Relaxed structures: Fm-3m Pt(110) on R-3c LaCuO3(11-20)

4 cells of Pt(110) on 1 of LaCuO3(11-20), with [1-10] along [1-10-1]; the film is strained by −1.7% and −3.6% in the plane and +5.0% along its normal. The learned potential PET-MAD placed the film on the substrate, for up to three pairs of terminations. DFT then relaxed up to 6 Å on each side of the interface, with the rest of the substrate held and the rest of the film rigid, and the same atoms of each slab alone.

The interface (10 Cu, 10 La, 30 O and 36 Pt atoms), relaxed in r2SCAN+rVV10:
86
Lattice="5.4009 0 0 -0.1383 7.6855 0 0 0 40.32" pbc="T T F"
O 1.7 0.026 7.088
O 1.623 3.811 7.137
O 5.169 5.751 7.991
La 2.57 1.925 8.143
Cu 0.004 3.846 8.075
La 2.476 5.768 8.146
Cu -0.039 7.657 8.076
O 5.299 1.908 8.264
O 3.899 3.935 9.218
O 3.946 7.574 9.35
O 1.218 7.494 9.645
O 1.176 3.97 9.752
O 2.646 1.904 10.618
La 5.359 1.894 10.802
La 5.25 5.748 10.799
Cu 2.656 3.82 10.857
Cu 2.566 7.678 10.878
O 2.688 5.754 11.067
O 4.121 3.625 12.044
O 1.252 0.178 12.169
O 3.92 0.181 12.329
O 1.411 3.662 12.329
O -0.104 5.764 13.311
Cu 0 0 13.568
La 2.666 1.921 13.568
Cu -0.069 3.843 13.568
La 2.597 5.764 13.568
O -0.035 1.921 13.825
O 1.292 7.55 14.805
O 1.203 3.995 14.949
O 3.918 4.07 14.932
O 4.021 7.456 15.111
O 2.801 1.909 16.093
La 5.349 1.918 16.226
Cu 2.703 0.006 16.325
Cu 2.621 3.826 16.299
La -0.075 5.75 16.308
O 2.503 5.768 16.548
O 1.224 0.255 17.526
O 1.25 3.561 17.557
O 3.973 3.718 17.866
O 3.986 0.121 18.034
O -0.06 5.708 18.838
La 2.613 1.915 18.892
La 2.649 5.749 18.91
Cu -0.038 3.845 19.161
Cu -0.109 7.674 19.234
O 4.971 2.073 19.861
O 1.691 3.871 20.096
O 1.586 7.638 20.085
Pt 4.555 2.983 21.664
Pt 4.456 6.904 21.722
Pt 1.837 3.089 21.889
Pt 1.747 6.907 21.895
Pt 3.244 1.135 23.121
Pt 0.43 4.984 23.131
Pt 3.189 4.979 23.089
Pt 0.509 1.132 23.166
Pt 1.844 3.079 24.592
Pt 4.539 3.06 24.557
Pt 1.776 6.92 24.61
Pt 4.471 6.888 24.6
Pt 3.152 4.986 26.048
Pt 0.513 1.154 26.067
Pt 3.223 1.156 26.052
Pt 0.45 4.983 26.057
Pt 1.831 3.07 27.506
Pt 4.531 3.07 27.506
Pt 1.762 6.913 27.506
Pt 4.462 6.913 27.506
Pt 0.516 1.149 28.953
Pt 3.216 1.149 28.953
Pt 0.446 4.992 28.953
Pt 3.147 4.992 28.953
Pt 1.832 3.071 30.426
Pt 4.533 3.071 30.426
Pt 1.763 6.914 30.426
Pt 4.464 6.914 30.426
Pt 0.519 1.149 31.939
Pt 3.22 1.149 31.939
Pt 0.45 4.992 31.939
Pt 3.151 4.992 31.939
Pt 1.839 3.07 33.24
Pt 4.539 3.07 33.24
Pt 1.77 6.913 33.24
Pt 4.47 6.913 33.24

The slab of R-3c LaCuO3(11-20) alone (10 Cu, 10 La and 30 O atoms), relaxed in r2SCAN+rVV10:
50
Lattice="5.4009 0 0 -0.1383 7.6855 0 0 0 26.88" pbc="T T F"
O 1.7 0.026 6.963
O 1.623 3.811 7.011
Cu 0.004 3.846 7.95
O 5.169 5.751 7.866
La 2.57 1.925 8.018
La 2.476 5.768 8.021
Cu -0.039 7.657 7.951
O 5.299 1.908 8.139
O 3.899 3.935 9.092
O 3.946 7.574 9.225
O 1.218 7.494 9.52
O 1.176 3.97 9.627
O 2.646 1.904 10.493
La 5.359 1.894 10.677
Cu 2.656 3.82 10.732
La 5.25 5.748 10.674
Cu 2.566 7.678 10.753
O 2.688 5.754 10.941
O 4.121 3.625 11.919
O 1.252 0.178 12.044
O 3.92 0.181 12.204
O 1.411 3.662 12.204
O -0.104 5.764 13.185
Cu 0 0 13.443
La 2.666 1.921 13.443
Cu -0.069 3.843 13.443
La 2.597 5.764 13.443
O -0.035 1.921 13.7
O 1.326 7.564 14.633
O 1.214 3.986 14.804
O 3.92 4.071 14.776
O 4.039 7.444 14.964
O 2.823 1.914 15.975
Cu 2.64 3.845 16.143
Cu 2.59 7.665 16.146
La 5.334 1.917 16.203
La 5.293 5.74 16.243
O 2.488 5.755 16.39
O 1.287 0.162 17.269
O 1.3 3.636 17.364
O 4.011 3.838 17.743
O 3.873 7.662 17.833
La 2.585 1.915 18.841
O -0.03 5.751 18.779
O 5.201 1.907 18.926
La 2.506 5.755 18.89
Cu 0.104 0.002 18.967
Cu 0.052 3.811 18.969
O 1.689 0.003 19.902
O 1.619 3.817 19.944

The strained slab of Fm-3m Pt(110) alone (36 Pt atoms), relaxed in r2SCAN+rVV10:
36
Lattice="5.4009 0 0 -0.1383 7.6855 0 0 0 25.6" pbc="T T F"
Pt 1.808 3.051 7.136
Pt 4.509 3.051 7.136
Pt 1.739 6.894 7.136
Pt 4.439 6.894 7.136
Pt 0.491 1.13 8.428
Pt 3.192 1.13 8.428
Pt 0.422 4.973 8.428
Pt 3.123 4.973 8.428
Pt 1.806 3.052 9.925
Pt 4.506 3.052 9.925
Pt 1.737 6.895 9.925
Pt 4.437 6.895 9.925
Pt 0.49 1.131 11.366
Pt 3.19 1.131 11.366
Pt 0.42 4.973 11.366
Pt 3.121 4.973 11.366
Pt 1.805 3.052 12.803
Pt 4.505 3.052 12.803
Pt 1.736 6.895 12.803
Pt 4.436 6.895 12.803
Pt 0.49 1.132 14.25
Pt 3.19 1.132 14.25
Pt 0.42 4.974 14.25
Pt 3.121 4.974 14.25
Pt 1.806 3.054 15.722
Pt 4.507 3.054 15.722
Pt 1.737 6.896 15.722
Pt 4.438 6.896 15.722
Pt 0.493 1.132 17.236
Pt 3.194 1.132 17.236
Pt 0.424 4.974 17.236
Pt 3.125 4.974 17.236
Pt 1.813 3.053 18.537
Pt 4.513 3.053 18.537
Pt 1.744 6.895 18.537
Pt 4.444 6.895 18.537

The interface (10 Cu, 10 La, 30 O and 36 Pt atoms), relaxed in r2SCAN+rVV10:
86
Lattice="5.4009 0 0 -0.1383 7.6855 0 0 0 40.32" pbc="T T F"
O 3.666 0.038 7.132
O 1.666 3.8 7.126
O -0.084 5.765 7.951
La 2.666 1.918 8.148
Cu 0.064 3.857 8.083
La 2.592 5.762 8.107
Cu 5.133 7.669 8.086
O -0.03 1.921 8.277
O 3.905 3.95 9.175
O 1.288 7.583 9.185
O 1.167 3.967 9.768
O 4.027 7.559 9.766
O 2.671 1.924 10.623
La 5.365 1.919 10.811
La 5.296 5.761 10.832
Cu 2.683 0.005 10.86
Cu 2.649 3.836 10.86
O 2.599 5.764 11.062
O 1.21 0.17 12.049
O 4.125 3.675 12.047
O 3.92 0.181 12.344
O 1.411 3.662 12.344
O -0.104 5.764 13.326
Cu 0 0 13.583
La 2.666 1.921 13.583
Cu -0.069 3.843 13.583
La 2.597 5.764 13.583
O -0.035 1.921 13.84
O 3.859 4.005 14.841
O 1.361 7.545 14.757
O 1.143 3.982 15.094
O 4.067 7.507 15.124
O 2.708 1.911 16.127
Cu 2.7 0.007 16.293
La 5.35 1.947 16.256
Cu 2.614 3.826 16.335
La 5.288 5.745 16.319
O 2.55 5.763 16.491
O 1.215 0.179 17.465
O 4.057 3.687 17.62
O 1.312 3.641 17.866
O 3.953 0.119 17.952
La 2.573 5.799 18.849
La 2.654 1.926 18.886
O 5.293 5.764 18.862
Cu 0.018 0.001 19.157
Cu 5.315 3.858 19.284
O 5.07 1.866 19.796
O 1.588 7.665 20.055
O 2.987 3.893 20.339
Pt 4.543 0.894 21.621
Pt 4.407 4.653 21.584
Pt 1.635 4.634 21.656
Pt 1.805 0.737 21.873
Pt 3.065 6.532 23.048
Pt 0.407 2.72 23.125
Pt 3.117 2.715 23.149
Pt 0.321 6.419 23.063
Pt 4.499 0.752 24.503
Pt 1.795 0.75 24.555
Pt 1.717 4.6 24.587
Pt 4.411 4.619 24.57
Pt 0.386 2.66 26.02
Pt 3.097 2.701 26.034
Pt 0.326 6.546 26.007
Pt 3.027 6.536 26.008
Pt 1.773 0.773 27.467
Pt 4.473 0.773 27.467
Pt 1.703 4.616 27.467
Pt 4.404 4.616 27.467
Pt 0.388 2.695 28.914
Pt 3.089 2.695 28.914
Pt 0.319 6.538 28.914
Pt 3.02 6.538 28.914
Pt 1.774 0.774 30.386
Pt 4.475 0.774 30.386
Pt 1.705 4.617 30.386
Pt 4.405 4.617 30.386
Pt 0.392 2.695 31.9
Pt 3.092 2.695 31.9
Pt 0.323 6.538 31.9
Pt 3.023 6.538 31.9
Pt 1.781 0.773 33.2
Pt 4.481 0.773 33.2
Pt 1.712 4.616 33.2
Pt 4.412 4.616 33.2

The slab of R-3c LaCuO3(11-20) alone (10 Cu, 10 La and 30 O atoms), relaxed in r2SCAN+rVV10:
50
Lattice="5.4009 0 0 -0.1383 7.6855 0 0 0 25.92" pbc="T T F"
O 3.666 0.038 6.523
O 1.666 3.8 6.517
O -0.084 5.765 7.342
La 2.666 1.918 7.539
Cu 0.064 3.857 7.474
La 2.592 5.762 7.498
Cu 5.133 7.669 7.477
O -0.03 1.921 7.668
O 3.905 3.95 8.566
O 1.288 7.583 8.576
O 1.167 3.967 9.159
O 4.027 7.559 9.157
O 2.671 1.924 10.014
La 5.365 1.919 10.202
La 5.296 5.761 10.223
Cu 2.683 0.005 10.252
Cu 2.649 3.836 10.252
O 2.599 5.764 10.454
O 1.21 0.17 11.44
O 4.125 3.675 11.438
O 3.92 0.181 11.736
O 1.411 3.662 11.736
O -0.104 5.764 12.717
Cu 0 0 12.974
La 2.666 1.921 12.974
Cu -0.069 3.843 12.974
La 2.597 5.764 12.974
O -0.035 1.921 13.232
O 3.802 3.974 14.129
O 1.39 7.552 14.129
O 1.111 3.995 14.507
O 4.082 7.54 14.508
O 2.657 1.922 15.538
La 5.366 1.92 15.737
Cu 2.611 3.853 15.671
La -0.104 5.763 15.745
Cu 2.582 7.677 15.671
O 2.603 5.765 15.861
O 1.233 0.065 16.767
O 4.097 3.769 16.767
O 3.958 0.069 17.358
O 1.369 3.796 17.357
O 5.283 5.769 18.287
O -0.023 1.925 18.447
La 2.66 1.927 18.405
La 2.597 5.77 18.385
Cu 0.12 0.011 18.462
Cu 5.206 3.839 18.462
O 3.625 3.863 19.414
O 1.562 7.665 19.414
